Relaxed point defects in CaTiO3 (Pnma)

Each is one defect in a periodic cell, named by the atoms that it adds and removes. Nearby atoms may have rearranged, and its site needn't be the most stable one. Unless it was free, the lattice is the bulk crystal's, which may come from another functional.

One O vacancy (Ca16O47Ti16, charge +2), loosely relaxed in r2SCAN:
79
Lattice="0 0 10.7234 -5.4511 -7.6238 5.3617 5.4511 -7.6238 5.3617" pbc="T T T"
Ti -2.714 -3.81 2.704
Ca -0.235 -1.891 2.743
O 1.17 -3.478 3.815
O -1.564 -3.508 4.237
O -0.069 -5.719 4.939
Ti 0.005 -7.618 5.36
Ti 5.434 -7.615 5.361
Ca -2.495 -5.719 5.375
Ti 0.007 -3.818 5.356
Ca 2.922 -5.718 5.456
O 0.105 -1.899 5.75
O 1.551 -7.329 6.51
O 1.549 -4.107 6.51
O -3.886 -7.218 6.564
O 4.272 -7.338 6.892
O -1.198 -7.236 6.93
O -1.2 -4.201 6.926
O -2.616 -9.556 7.553
O 2.802 -9.534 7.664
Ti -2.728 -7.825 7.961
Ti 2.719 -7.626 8.044
Ca 0.268 -5.715 8.003
Ti 2.719 -3.809 8.043
Ca -0.153 -9.57 8.077
Ca -0.151 -1.866 8.077
O 2.663 -5.718 8.432
O 1.175 -11.15 9.212
O 1.158 -7.928 9.182
O -4.25 -7.796 9.155
O 1.158 -3.509 9.182
O -1.558 -11.089 9.57
O 3.902 -7.917 9.572
O -1.607 -7.817 9.555
O -1.609 -3.618 9.553
O -0.142 -13.342 10.313
O -0.084 -5.718 10.333
Ca 2.494 -9.487 10.593
Ti -0.012 -11.446 10.725
Ca -2.924 -9.504 10.708
Ti -0.003 -7.618 10.724
Ti 0.001 -3.818 10.727
Ca 2.938 -5.717 10.756
Ca -2.485 -5.717 10.885
O 0.101 -9.529 11.134
O 0.1 -1.907 11.133
O 1.562 -11.842 11.924
O -3.89 -7.327 11.88
O 1.57 -7.303 11.872
O 1.565 -4.135 11.872
O -1.181 -11.721 12.251
O -1.165 -7.327 12.264
O 4.295 -7.309 12.283
O -1.167 -4.108 12.264
O 2.84 -9.51 12.917
O -2.649 -9.526 13.026
Ti 2.729 -11.244 13.323
Ca 0.195 -5.717 13.347
Ca 0.086 -13.34 13.374
Ti -2.714 -7.625 13.427
Ti 2.72 -7.563 13.418
Ti 2.727 -3.876 13.42
Ca -0.236 -9.545 13.469
O -2.795 -5.718 13.78
O 2.621 -5.72 13.864
O 1.201 -11.266 14.514
O 1.171 -7.96 14.538
O -4.275 -7.909 14.573
O -1.549 -11.144 14.933
O 3.895 -7.972 14.934
O -1.565 -7.928 14.961
O -0.118 -13.342 15.703
Ca -2.958 -9.572 15.954
Ti 0.001 -15.232 16.104
Ti 0.003 -11.453 16.101
Ca 2.527 -9.554 16.071
O 0.106 -9.538 16.473
O 1.56 -11.732 17.243
O -1.157 -11.752 17.643
Ca 0.239 -13.341 18.728

One Ti vacancy (Ca16O48Ti15, charge -4), loosely relaxed in r2SCAN:
79
Lattice="0 0 10.7234 -5.4511 -7.6238 5.3617 5.4511 -7.6238 5.3617" pbc="T T T"
Ca -0.243 -1.814 2.638
Ti -2.725 -3.812 2.681
Ti 2.727 -3.813 2.682
O 1.123 -3.455 3.784
O -1.578 -3.498 4.25
O -0.14 -5.715 4.944
Ca 3.211 -5.945 5.424
Ca -2.533 -5.725 5.382
Ti 0.024 -3.803 5.376
Ti 0 -0.003 5.361
O 0.123 -1.91 5.851
O 1.615 -4.169 6.448
O -3.713 -7.293 6.542
O 1.605 -7.322 6.458
O -1.135 -4.143 6.923
O -1.061 -7.337 6.965
O 4.253 -7.29 7.107
O -2.623 -9.55 7.577
O 2.842 -9.545 7.626
Ti -2.728 -7.624 8.004
Ti 2.765 -7.606 8.045
Ca 0.255 -5.717 8.001
Ti -2.724 -3.813 8.041
Ti 2.726 -3.813 8.041
Ca -0.251 -9.509 8.089
Ca -0.312 -1.824 8.239
O -2.807 -5.709 8.503
O 2.559 -5.698 8.517
O 1.128 -3.477 9.123
O 1.167 -11.058 9.158
O -4.322 -7.96 9.16
O 1.119 -7.965 9.164
O -1.58 -11.049 9.58
O -1.578 -7.977 9.624
O -1.608 -3.504 9.594
O 3.839 -7.962 9.68
O -0.049 -13.204 10.281
O -0.121 -5.742 10.26
Ti -0.008 -11.472 10.703
Ca -2.97 -9.522 10.658
Ca 2.445 -9.535 10.663
Ti 0.001 -7.626 10.723
Ti 0.009 -3.784 10.742
Ca -2.442 -5.715 10.782
Ca 2.97 -5.727 10.787
O 0.123 -9.512 11.184
O 0.052 -2.05 11.161
O -3.838 -7.287 11.765
O 1.582 -7.275 11.822
O 1.608 -11.747 11.851
O 1.581 -4.198 11.866
O -1.126 -11.773 12.322
O -1.116 -7.288 12.28
O 4.324 -7.288 12.286
O -1.165 -4.19 12.287
O -2.557 -9.553 12.927
O 2.807 -9.541 12.942
Ca 0.31 -13.424 13.209
Ca -0.252 -9.533 13.445
Ti -2.763 -7.643 13.4
Ti 2.732 -7.626 13.442
Ca 0.25 -5.741 13.356
O -2.839 -5.705 13.817
O 2.622 -5.7 13.868
O -4.25 -7.96 14.339
O 1.136 -11.11 14.522
O 1.063 -7.912 14.48
O 3.714 -7.959 14.907
O -1.614 -11.081 14.997
O -1.602 -7.927 14.987
O -0.121 -13.341 15.598
Ca -3.204 -9.305 16.02
Ti -0.024 -11.446 16.069
Ca 2.532 -9.526 16.061
Ti 0.001 -7.625 16.084
O 0.142 -9.535 16.501
O 1.579 -11.752 17.195
O -1.123 -11.794 17.661
Ca 0.246 -13.432 18.806

One interstitial O atom (Ca16O49Ti16, charge -2), loosely relaxed in r2SCAN:
81
Lattice="0 0 10.7234 -5.4511 -7.6238 5.3617 5.4511 -7.6238 5.3617" pbc="T T T"
Ca -0.197 -1.847 2.607
Ti -2.714 -3.833 2.7
Ti 2.716 -3.8 2.74
O 1.128 -3.453 3.813
O -1.569 -3.484 4.307
O 0.001 -5.726 4.964
Ca 2.703 -5.725 5.293
Ti -0.039 -3.783 5.385
Ti -0.028 -0.045 5.394
Ca -2.434 -5.726 5.532
O 0.156 -1.908 5.88
O -3.81 -7.768 6.498
O 1.6 -7.335 6.517
O 1.597 -4.117 6.521
O -1.115 -7.29 6.939
O 4.313 -7.327 6.923
O -1.116 -4.159 6.938
O -2.499 -9.578 7.665
O 2.844 -9.539 7.694
Ti -2.77 -7.672 8.012
Ti 2.7 -7.622 8.034
Ti 2.705 -3.829 8.034
Ca 0.232 -5.725 8.064
Ca -0.233 -9.58 8.227
Ca -0.229 -1.87 8.222
O -2.938 -5.725 8.299
O 2.685 -5.726 8.515
O 1.154 -7.907 9.145
O 1.151 -3.548 9.146
O 1.142 -11.252 9.16
O -4.297 -7.959 9.198
O -1.654 -11.12 9.622
O 3.919 -7.932 9.62
O -1.617 -7.849 9.611
O -1.615 -3.602 9.612
O -0.699 -13.348 9.775
O -0.11 -5.726 10.368
Ca -2.525 -5.724 10.645
Ti -0.004 -14.961 10.701
Ti -0.001 -11.735 10.699
Ca -2.907 -9.511 10.717
Ca 2.436 -9.491 10.698
Ti -0.029 -7.672 10.749
Ti -0.026 -3.775 10.747
Ca 2.93 -5.726 10.866
O -0.018 -9.534 10.985
O -0.016 -1.917 10.987
O 0.838 -13.348 11.353
O 1.585 -7.422 11.818
O 1.584 -4.033 11.821
O 1.634 -11.303 11.866
O -3.793 -7.325 11.864
O -1.14 -11.748 12.286
O -1.106 -7.384 12.337
O 4.321 -7.309 12.295
O -1.107 -4.073 12.335
O 2.956 -9.496 13.031
O -2.609 -9.539 13.056
Ca -0.198 -9.605 13.33
Ti 2.681 -11.401 13.375
Ti -2.719 -7.619 13.427
Ca 0.165 -5.726 13.358
Ca 0.081 -13.35 13.498
Ti 2.717 -7.649 13.462
O 2.464 -5.725 13.703
O -2.686 -5.727 13.867
O 1.13 -8 14.537
O -4.313 -7.821 14.519
O 1.158 -11.113 14.564
O -1.531 -11.146 14.985
O -1.571 -7.97 15.033
O 3.796 -7.95 14.985
O -0.033 -13.349 15.788
Ti -0.026 -11.405 16.121
Ca -3.018 -9.587 16.059
Ca 2.543 -9.562 16.079
Ti -0.04 -7.672 16.107
O 0.153 -9.543 16.607
O 1.655 -11.751 17.229
O -1.133 -11.764 17.656
Ca 0.333 -13.348 18.543

One interstitial O atom (Ca16O49Ti16, charge -1, atomic moments summing to 0.9 μB), loosely relaxed in r2SCAN:
81
Lattice="0 0 10.7234 -5.4511 -7.6238 5.3617 5.4511 -7.6238 5.3617" pbc="T T T"
Ti -2.722 -3.83 2.704
Ti 2.719 -3.806 2.726
Ca -0.202 -1.874 2.656
O 1.145 -3.476 3.825
O -1.571 -3.499 4.299
O 0 -5.727 4.979
Ca 2.689 -5.723 5.369
Ti -0.037 -3.782 5.391
Ca -2.431 -5.725 5.504
O 0.138 -1.908 5.853
O -3.823 -7.691 6.511
O 1.588 -7.357 6.533
O 1.585 -4.096 6.537
O -1.12 -7.302 6.944
O 4.314 -7.326 6.911
O -1.121 -4.149 6.943
O -2.522 -9.577 7.657
O 2.85 -9.54 7.685
Ti -2.766 -7.669 8.022
Ti 2.701 -7.631 8.056
Ca 0.229 -5.725 8.052
Ti 2.701 -3.816 8.057
Ca -0.231 -9.545 8.176
Ca -0.229 -1.905 8.175
O -2.929 -5.727 8.306
O 2.68 -5.726 8.491
O 1.132 -11.208 9.155
O -4.291 -7.965 9.201
O 1.163 -7.917 9.172
O 1.162 -3.536 9.174
O -1.621 -11.065 9.621
O -1.595 -7.862 9.618
O 3.912 -7.939 9.619
O -1.595 -3.588 9.617
O -0.687 -13.351 9.836
O -0.096 -5.725 10.36
Ti -0.042 -15.122 10.694
Ti -0.042 -11.575 10.696
Ca -2.933 -9.493 10.715
Ca 2.448 -9.511 10.704
Ti 5.427 -7.655 10.748
Ca -2.524 -5.724 10.659
Ti -0.027 -7.649 10.756
Ca 2.94 -5.725 10.839
Ti -0.027 -3.799 10.758
O 0.019 -9.535 11.036
O 0.018 -1.916 11.037
O 0.75 -13.348 11.095
O 1.588 -7.387 11.845
O 1.587 -4.064 11.848
O 1.626 -11.384 11.873
O -3.807 -7.322 11.865
O -1.141 -11.75 12.272
O -1.109 -7.365 12.332
O 4.326 -7.31 12.297
O -1.112 -4.09 12.331
O -2.601 -9.537 13.045
O 2.927 -9.5 13.02
Ca 0.123 -13.346 13.435
Ti 2.684 -11.405 13.384
Ca -0.204 -9.577 13.38
Ti -2.722 -7.62 13.428
Ti 2.719 -7.643 13.448
Ca 0.203 -5.726 13.37
O 2.536 -5.726 13.771
O -2.727 -5.727 13.862
O 1.145 -7.978 14.547
O -4.319 -7.869 14.515
O 1.16 -11.113 14.562
O -1.538 -11.138 14.981
O -1.571 -7.955 15.023
O 3.83 -8.01 14.982
O -0.047 -13.351 15.746
Ti -0.024 -11.416 16.113
Ca -3.004 -9.565 16.067
Ca 2.518 -9.58 16.079
Ti -0.037 -7.665 16.112
O 0.137 -9.545 16.576
O 1.643 -11.755 17.228
O -1.127 -11.766 17.657
Ca 0.337 -13.348 18.554

One interstitial Ca atom (Ca17O48Ti16, charge +2), loosely relaxed in r2SCAN:
81
Lattice="0 0 10.7234 -5.4511 -7.6238 5.3617 5.4511 -7.6238 5.3617" pbc="T T T"
Ti 2.66 -3.809 2.691
Ca -0.205 -1.811 2.739
O 1.15 -3.5 3.762
O -1.56 -3.551 4.217
O -0.028 -5.731 4.953
Ca -2.351 -5.728 5.279
Ti -0.012 -3.814 5.33
Ca 3 -5.729 5.397
O 0.145 -1.901 5.66
O -3.685 -7.474 6.306
O 1.655 -7.401 6.408
O 1.652 -4.062 6.41
O -1.028 -7.445 6.897
O 4.415 -7.245 6.943
O -1.032 -4.017 6.895
O 2.91 -9.524 7.649
O -2.639 -9.542 7.665
Ca -0.261 -9.532 8.019
Ti -2.713 -7.684 8.012
Ti 2.575 -7.701 8
Ca 0.088 -5.729 8.014
Ti 2.574 -3.759 7.999
Ca -0.264 -1.929 8.024
O -2.585 -5.732 8.211
O 2.428 -5.731 8.435
O 1.127 -11.105 9.088
O 1.137 -8.003 9.139
O -4.313 -7.679 9.061
O 1.136 -3.463 9.139
O -1.597 -11.163 9.622
O -1.575 -7.925 9.586
O 3.875 -7.781 9.622
O -1.578 -3.538 9.583
O 0.018 -13.354 10.309
O -0.037 -5.731 10.333
Ti -0.038 -11.368 10.636
Ca -2.636 -5.729 10.627
Ti -0.038 -0.088 10.633
Ca -2.933 -9.525 10.689
Ca 2.497 -9.527 10.663
Ti -0.067 -7.633 10.749
Ti -0.069 -3.826 10.749
Ti 5.419 -7.661 10.825
Ca 2.72 -5.725 10.891
O 0.068 -9.543 11.133
O 0.065 -1.917 11.131
O 1.765 -11.611 11.667
O -3.799 -7.428 11.805
O 1.573 -7.395 11.842
O 1.566 -4.063 11.847
O -1.038 -11.838 12.301
O 4.339 -7.458 12.345
O -1.139 -7.327 12.261
O -1.144 -4.135 12.258
Ca 0.83 -13.355 12.498
O -2.542 -9.563 13.006
O 2.81 -9.543 13.026
Ti 2.737 -11.4 13.37
Ti 2.659 -7.651 13.412
Ti -2.743 -7.634 13.383
Ca 0.186 -5.728 13.356
Ca -0.205 -9.646 13.464
O 2.651 -5.73 13.734
O -2.842 -5.732 13.761
Ca -0.894 -13.355 14.103
O 1.137 -11.411 14.421
O -4.325 -7.982 14.447
O 1.148 -7.959 14.482
O -1.561 -7.913 14.941
O -1.577 -11.304 14.98
O 3.852 -7.921 14.985
Ca -2.955 -9.557 16.026
O -0.041 -13.355 16.068
Ca 2.52 -9.561 16.054
Ti -0.01 -7.64 16.053
Ti -0.031 -11.421 16.181
O 0.147 -9.561 16.378
O 1.649 -11.656 17.168
O -1.116 -11.628 17.701
Ca 0.19 -13.352 18.696
Ti 2.707 -11.451 18.745

One interstitial Ca atom (Ca17O48Ti16, charge +3, atomic moments summing to 0.9 μB), loosely relaxed in r2SCAN:
81
Lattice="0 0 10.7234 -5.4511 -7.6238 5.3617 5.4511 -7.6238 5.3617" pbc="T T T"
Ca -0.192 -1.811 2.731
O 1.141 -3.537 3.77
O -1.562 -3.563 4.215
O -0.055 -5.729 4.997
Ca -2.39 -5.728 5.233
Ti -0.004 -3.817 5.307
Ca 3.006 -5.728 5.423
Ti -0.032 -0.044 5.46
O 0.147 -1.903 5.634
O -3.68 -7.48 6.313
O 1.64 -7.408 6.415
O 1.639 -4.052 6.416
O -1.045 -7.468 6.919
O 4.422 -7.249 6.937
O -1.049 -3.99 6.916
O 2.924 -9.529 7.636
O -2.694 -9.537 7.717
Ca -0.245 -9.524 8.044
Ti -2.694 -7.693 7.991
Ti 2.59 -7.707 7.992
Ca 0.128 -5.727 7.99
Ti -2.695 -3.768 7.99
Ti 2.591 -3.752 7.993
Ca -0.245 -1.936 8.047
O -2.552 -5.732 8.195
O 2.455 -5.732 8.392
O 1.137 -11.109 9.085
O 1.16 -7.992 9.149
O -4.331 -7.563 9.063
O 1.159 -3.475 9.149
O -1.593 -11.168 9.625
O -1.579 -7.917 9.589
O 3.883 -7.791 9.613
O -1.579 -3.548 9.588
O 0.039 -13.355 10.312
O 0.016 -5.732 10.324
Ti -0.041 -11.372 10.638
Ti -0.041 -0.084 10.637
Ca -2.912 -9.536 10.695
Ca 2.501 -9.523 10.667
Ti -0.076 -7.638 10.749
Ca -2.604 -5.728 10.652
Ca 2.579 -5.731 10.78
Ti -0.077 -3.819 10.751
O 0.074 -9.542 11.123
O 0.074 -1.92 11.123
O 1.769 -11.605 11.675
O -3.807 -7.431 11.791
O 1.57 -7.4 11.863
O 1.568 -4.062 11.866
O -1.142 -7.317 12.249
O -1.144 -4.147 12.247
O -1.032 -11.835 12.297
O 4.335 -7.529 12.357
Ca 0.832 -13.354 12.499
O -2.528 -9.557 13
O 2.753 -9.549 13.084
Ti -2.753 -7.636 13.376
Ti 2.667 -7.628 13.406
Ca 0.172 -5.729 13.361
Ti 2.668 -3.828 13.404
Ca -0.19 -9.646 13.455
O -2.848 -5.731 13.726
O 2.694 -5.731 13.741
Ca -0.868 -13.355 14.127
O 1.121 -11.527 14.423
O -4.314 -7.979 14.447
O 1.139 -7.921 14.492
O -1.563 -7.896 14.94
O -1.569 -11.297 14.975
O 3.859 -7.919 14.987
Ca -2.952 -9.558 16.025
Ti -0.006 -7.641 16.033
Ca 2.537 -9.549 16.054
O -0.142 -13.355 16.163
Ti -0.034 -11.416 16.183
O 0.146 -9.558 16.354
O 1.643 -11.653 17.152
O -1.115 -11.559 17.72
Ca 0.169 -13.353 18.695
Ti 2.697 -11.444 18.737

One interstitial Ti atom (Ca16O48Ti17, charge +4), loosely relaxed in r2SCAN:
81
Lattice="0 0 10.7234 -5.4511 -7.6238 5.3617 5.4511 -7.6238 5.3617" pbc="T T T"
Ca -0.257 -1.909 2.72
O 1.119 -3.571 3.774
O -1.563 -3.235 4.506
O -0.128 -5.759 4.904
Ca 2.963 -5.791 5.317
Ti 0.224 -4.03 5.342
Ti -5.427 -7.621 5.432
Ca -2.523 -5.66 5.471
Ti -1.343 -1.923 5.902
O 0.429 -1.916 5.965
O -3.892 -7.304 6.492
O 1.609 -7.304 6.47
O 1.621 -4.28 6.509
O -1.143 -7.336 6.889
O -1.073 -3.906 6.886
O 4.308 -7.42 6.98
O -2.651 -9.535 7.645
O 2.714 -9.53 7.781
Ti -2.708 -7.63 8.019
Ti 2.643 -7.59 7.967
Ca -0.308 -9.533 8.069
Ca 0.174 -5.702 8.064
Ti 2.746 -3.849 8.098
O -2.777 -5.659 8.319
Ca -0.055 -1.909 8.416
O 2.732 -5.77 8.533
O 1.033 -11.244 9.109
O -4.331 -7.876 9.136
O 1.03 -7.816 9.097
O 1.188 -3.623 9.21
O -1.663 -11.257 9.572
O -1.661 -7.812 9.574
O -1.579 -3.474 9.571
O 3.901 -8.22 9.879
Ca 1.888 -9.525 10.228
O -0.173 -13.384 10.361
O -0.178 -5.684 10.37
Ti -0.08 -11.524 10.745
Ca -2.735 -9.535 10.737
Ti -5.227 -7.425 10.704
Ca -2.496 -5.651 10.686
Ti -0.084 -7.545 10.755
Ca 2.929 -5.783 10.836
Ti 0.025 -3.821 10.786
O -0.188 -9.535 10.989
O 0.128 -1.908 11.055
O 1.49 -11.672 11.827
O 1.499 -7.403 11.813
O -3.821 -7.178 11.871
O 1.559 -4.137 11.852
O -1.188 -11.737 12.285
O 4.384 -7.546 12.259
O -1.179 -7.335 12.29
O -1.145 -4.019 12.343
O 2.865 -9.537 12.707
O -2.693 -9.536 13.072
Ca 0.209 -13.325 13.318
Ca 0.214 -5.743 13.309
Ti 2.722 -11.425 13.432
Ca -0.218 -9.54 13.368
Ti 2.731 -7.643 13.43
Ti -2.71 -7.61 13.459
O 2.671 -5.789 13.675
O -2.724 -5.673 13.891
O 1.192 -11.084 14.533
O 1.189 -7.991 14.527
O -4.262 -7.822 14.571
O 3.866 -7.97 14.936
O -1.527 -11.101 14.952
O -1.531 -7.976 14.954
O -0.12 -13.314 15.641
Ca -2.925 -9.538 16.047
Ti -0.028 -11.375 16.078
Ca 2.533 -9.537 16.11
Ti -0.029 -7.695 16.064
O 0.136 -9.534 16.537
O 1.606 -11.758 17.203
O -1.142 -11.733 17.613
Ti 2.655 -11.479 18.7
Ti -2.714 -11.434 18.743
Ca 0.186 -13.363 18.781

O in place of one Ca atom (Ca15O49Ti16, charge +2), loosely relaxed in r2SCAN:
80
Lattice="0 0 10.7234 -5.4511 -7.6238 5.3617 5.4511 -7.6238 5.3617" pbc="T T T"
Ti 2.691 -3.802 2.7
Ca -0.235 -1.891 2.722
O 1.174 -3.494 3.822
O -1.555 -3.493 4.229
O -0.091 -5.714 4.926
Ti -5.409 -7.595 5.377
Ti -0.025 -7.557 5.395
Ca 2.953 -5.763 5.353
Ti -0.004 -3.873 5.395
Ti 0.02 -0.202 5.415
Ca -2.54 -5.729 5.45
O 0.12 -1.928 5.861
O -3.814 -7.459 6.456
O 1.561 -7.301 6.521
O 1.664 -4.113 6.477
O -1.145 -7.328 6.89
O 4.245 -7.333 6.872
O -1.099 -4.113 6.907
O 2.81 -9.533 7.64
O -2.536 -9.559 7.699
Ca -0.238 -9.438 8.145
Ti -2.825 -7.584 8.074
Ti 2.692 -7.593 8.058
Ca 0.113 -5.737 8.074
Ti 2.609 -3.765 8.145
Ca -0.277 -1.938 8.179
O -2.717 -5.715 8.411
O 2.537 -5.711 8.5
O 1.134 -11.107 9.132
O -4.237 -8.021 9.243
O 1.195 -7.964 9.238
O 1.148 -3.481 9.196
O -1.535 -7.887 9.591
O 3.946 -7.9 9.575
O -1.552 -3.549 9.605
O -1.555 -11.256 9.671
O 0.009 -13.353 10.332
O -0.029 -5.724 10.392
Ti 0.122 -11.458 10.623
Ca -2.872 -9.568 10.642
Ca 2.523 -9.512 10.713
Ti -0.034 -7.649 10.752
Ca -2.46 -5.727 10.753
Ca 2.824 -5.738 10.816
Ti -0.048 -3.796 10.767
O 0.051 -1.908 11.127
O 0.005 -9.596 11.157
O 1.676 -11.613 11.777
O -3.915 -7.241 11.832
O 1.551 -7.39 11.894
O 1.568 -4.07 11.878
O 4.295 -7.231 12.155
O -1.166 -7.316 12.287
O -1.166 -4.132 12.288
O -0.975 -12.054 12.561
O -2.565 -9.574 12.942
O 2.884 -9.523 13.028
O -0.186 -13.105 13.192
Ca 0.219 -5.725 13.343
Ti 2.638 -11.461 13.412
Ti -2.734 -7.618 13.421
Ti 2.705 -7.634 13.417
Ti -2.705 -3.818 13.388
Ca -0.212 -9.465 13.474
O -2.828 -5.722 13.836
O 2.615 -5.726 13.768
O -0.34 -13.215 14.431
O -4.279 -7.971 14.52
O 1.195 -11.048 14.589
O 1.201 -7.937 14.582
O -1.547 -7.946 14.946
O 3.93 -7.873 14.934
O -1.571 -11.036 14.979
Ca 2.573 -9.491 16.031
Ti -0.019 -11.229 16.134
Ca -2.957 -9.496 16.119
O 0.135 -9.505 16.576
O 1.538 -11.821 17.186
O -1.145 -11.847 17.528
Ca 0.206 -13.359 18.709

O in place of one Ca atom (Ca15O49Ti16, charge -2), loosely relaxed in r2SCAN:
80
Lattice="0 0 10.7234 -5.4511 -7.6238 5.3617 5.4511 -7.6238 5.3617" pbc="T T T"
Ca -0.243 -1.928 2.693
O 1.148 -3.503 3.793
O -1.572 -3.496 4.204
O -0.118 -5.73 4.9
Ti -0.009 -3.877 5.338
Ca -2.512 -5.719 5.415
Ca 2.963 -5.729 5.364
Ti -0.052 -0.165 5.367
O 0.15 -1.943 5.814
O -3.813 -7.393 6.4
O 1.594 -7.317 6.458
O 1.583 -4.169 6.459
O -1.122 -7.354 6.878
O 4.275 -7.379 6.86
O -1.123 -4.101 6.868
O -2.641 -9.503 7.631
O 2.828 -9.545 7.608
Ti 2.665 -11.421 8.034
Ti -2.857 -7.584 8.025
Ti 2.713 -7.599 8.004
Ca 0.146 -5.718 7.988
Ti 2.724 -3.829 8.005
Ca -0.268 -9.519 8.057
Ca -0.253 -1.94 8.119
O -2.641 -5.701 8.351
O 2.572 -5.736 8.432
O 1.138 -11.123 9.118
O 1.165 -7.953 9.144
O -4.26 -8.022 9.2
O 1.181 -3.518 9.153
O -1.575 -11.144 9.581
O 3.9 -8.008 9.581
O -1.57 -7.919 9.577
O -1.554 -3.504 9.569
O -0.081 -13.346 10.244
O -0.054 -5.726 10.302
Ca -2.928 -9.562 10.642
Ca 2.439 -9.552 10.632
Ti -0.053 -7.642 10.703
Ca -2.534 -5.709 10.69
Ca 2.78 -5.703 10.704
Ti -0.047 -3.803 10.717
Ti -0.025 -15.202 10.776
Ti -0.03 -11.483 10.787
O 0.084 -9.535 11.106
O 0.096 -1.91 11.1
O 1.639 -11.657 11.756
O -3.849 -7.314 11.802
O 1.591 -7.34 11.821
O 1.57 -4.096 11.838
O -1.18 -11.714 12.217
O 4.346 -7.407 12.298
O -1.127 -7.32 12.263
O -1.14 -4.136 12.25
O 2.895 -9.519 12.915
O -2.639 -9.543 12.96
Ca 0.253 -5.723 13.324
Ti 2.633 -11.432 13.362
Ca -0.278 -9.479 13.412
Ti 2.717 -7.661 13.375
Ti -2.799 -7.621 13.378
O -2.84 -5.727 13.81
O 2.674 -5.714 13.751
O 1.273 -10.811 14.495
O -4.301 -7.953 14.486
O 1.161 -7.901 14.484
O -1.563 -11.118 14.932
O -1.572 -7.96 14.933
O 3.881 -7.924 14.941
O 0.558 -12.997 14.977
O -0.347 -13.421 16.044
Ti 0.031 -11.436 15.966
Ca -2.977 -9.532 16.03
Ca 2.523 -9.494 16.028
Ti -0.044 -7.667 16.081
O 0.139 -9.523 16.466
O 1.582 -11.756 17.175
O -1.133 -11.613 17.648
Ca 0.182 -13.322 18.64
Ti -2.688 -11.422 18.727

O in place of one Ca atom (Ca15O49Ti16, charge -4), loosely relaxed in r2SCAN:
80
Lattice="0 0 10.7234 -5.4511 -7.6238 5.3617 5.4511 -7.6238 5.3617" pbc="T T T"
Ca -0.25 -1.902 2.739
O 1.092 -3.534 3.81
O -1.636 -3.456 4.229
O -0.227 -5.72 4.889
Ti -0.084 -7.609 5.381
Ca -2.692 -5.714 5.369
Ca 3.002 -5.718 5.375
Ti -0.086 -3.832 5.377
O 0.068 -1.929 5.772
O -3.76 -7.63 6.245
O 1.545 -7.269 6.475
O 1.544 -4.17 6.475
O -1.201 -7.287 6.905
O 4.269 -7.344 6.882
O -1.204 -4.144 6.906
O 2.823 -9.514 7.575
O -3.871 -5.713 7.55
O -2.665 -9.541 7.71
Ti -2.747 -11.377 8.044
Ti 2.71 -7.586 8.018
Ti -2.905 -7.273 8.043
Ti -2.905 -4.151 8.045
Ti 2.71 -3.846 8.009
Ti 2.637 -11.371 8.061
Ca -0.353 -9.469 8.096
Ca 0.14 -5.714 8.068
Ca -0.349 -1.965 8.091
O 2.556 -5.719 8.476
O -2.082 -5.714 8.855
O 1.077 -11.089 9.066
O -4.273 -7.974 9.203
O 1.142 -7.95 9.15
O 1.142 -3.488 9.151
O -1.589 -11.169 9.615
O -1.565 -7.976 9.635
O 3.869 -7.944 9.572
O -1.564 -3.454 9.634
O 0.009 -13.34 10.287
O 0.018 -5.719 10.427
Ca -2.992 -9.54 10.605
Ca 2.474 -9.453 10.749
Ti -0.073 -7.648 10.716
Ti -0.071 -3.782 10.716
Ti 0.005 -15.228 10.812
Ti 0.007 -11.446 10.808
Ca 2.899 -5.721 10.786
Ca -2.426 -5.717 11.032
O 0.05 -9.508 11.153
O 0.058 -1.924 11.155
O 1.692 -11.424 11.606
O -3.874 -7.351 11.813
O 1.605 -7.357 11.846
O 1.606 -4.084 11.847
O -1.179 -11.72 12.243
O 4.3 -7.361 12.268
O -1.133 -7.312 12.32
O -1.135 -4.126 12.318
O -2.628 -9.549 12.934
O 2.787 -9.526 13.072
Ca 0.284 -5.716 13.333
Ti -2.816 -7.685 13.428
Ti 2.705 -7.686 13.405
Ca -0.248 -9.534 13.459
O -2.899 -5.72 13.764
O 2.635 -5.724 13.808
O -4.378 -7.972 14.431
O 1.095 -7.906 14.533
O 1.178 -11.08 14.569
O -1.58 -11.117 14.932
O -1.635 -7.982 14.949
O 3.863 -7.895 14.975
O -0.138 -13.343 15.788
Ti -0.014 -15.213 16.038
Ti -0.017 -11.476 16.034
Ca 2.457 -9.52 15.971
Ca -2.974 -9.602 16.108
O 0.066 -9.506 16.501
O 1.58 -11.707 17.177
O -1.156 -11.702 17.629
Ca 0.154 -13.341 18.689
